Relaxed surfaces of Y6In3O2 (I4/mmm)

Miller indices refer to the conventional cell with roughly a = 4.7 Å, c = 24.8 Å. A slab's termination, or an adsorbate's site, needn't be the most stable one. Unless it was free, the lattice is the bulk crystal's, which may come from another functional.

A (001) slab (3 In, 2 O and 6 Y atoms), relaxed in r2SCAN:
11
Lattice="4.6841 0 0 0 4.6841 0 0 0 24.9467" pbc="T T F"
Y 0 0 7.782
In 2.342 2.342 8.093
O 0 0 10.007
Y 2.342 0 10.399
Y 0 2.342 10.399
In 2.342 2.342 12.473
Y 2.342 0 14.548
Y 0 2.342 14.548
O 0 0 14.94
In 2.342 2.342 16.853
Y 0 0 17.165
